Relaxed point defects in In4As3P (P-43m)

Each is one defect in a periodic cell, named by the atoms that it adds and removes. Nearby atoms may have rearranged, and its site needn't be the most stable one. Unless it was free, the lattice is the bulk crystal's, which may come from another functional.

One interstitial K atom (As24In32KP8), relaxed in r2SCAN+rVV10 with the lattice free:
65
Lattice="12.1417 0 0 0 12.1417 0 0 0 12.1417" pbc="T T T"
P 6.076 0.01 0.008
As 9.115 3.042 0.004
P 0.013 6.074 0.008
As 3.044 9.113 0.004
In 1.337 1.334 1.331
In 4.752 4.75 1.331
In 7.581 1.496 1.493
In 10.65 4.588 1.493
In 1.499 7.579 1.493
In 7.611 7.609 1.514
In 4.59 10.647 1.493
In 10.62 10.617 1.514
As 9.115 0.007 3.039
K 3.044 3.042 3.039
As 6.107 3.042 3.039
As 12.124 3.042 3.039
As 3.044 6.104 3.039
As 9.115 6.078 3.039
As 0.009 9.113 3.039
As 6.08 9.113 3.039
As 3.044 12.122 3.039
In 10.65 1.496 4.585
In 7.581 4.588 4.585
In 4.59 7.579 4.585
In 10.62 7.609 4.564
In 1.499 10.647 4.585
In 7.611 10.617 4.564
In 4.752 1.334 4.747
In 1.337 4.75 4.747
P 0.013 0.01 6.071
As 3.044 3.042 6.102
As 9.115 3.042 6.075
P 6.076 6.074 6.071
As 3.044 9.113 6.075
As 9.115 9.113 6.093
P 12.038 6.19 6.187
P 6.192 12.036 6.187
In 1.499 1.496 7.576
In 7.611 1.517 7.606
In 4.59 4.588 7.576
In 10.62 4.567 7.606
In 1.52 7.609 7.606
In 7.565 7.562 7.56
In 4.569 10.617 7.606
In 10.666 10.664 7.56
As 3.044 0.007 9.11
As 0.009 3.042 9.11
As 6.08 3.042 9.11
As 3.044 6.078 9.11
As 9.115 6.096 9.11
As 6.098 9.113 9.11
As 12.132 9.113 9.11
As 9.115 12.13 9.11
In 4.59 1.496 10.644
In 10.62 1.517 10.614
In 1.499 4.588 10.644
In 7.611 4.567 10.614
In 4.569 7.609 10.614
In 1.52 10.617 10.614
In 10.666 7.562 10.661
In 7.565 10.664 10.661
P 6.192 6.19 12.033
P 12.038 12.036 12.033
As 3.044 3.042 12.119
As 9.115 9.113 12.127
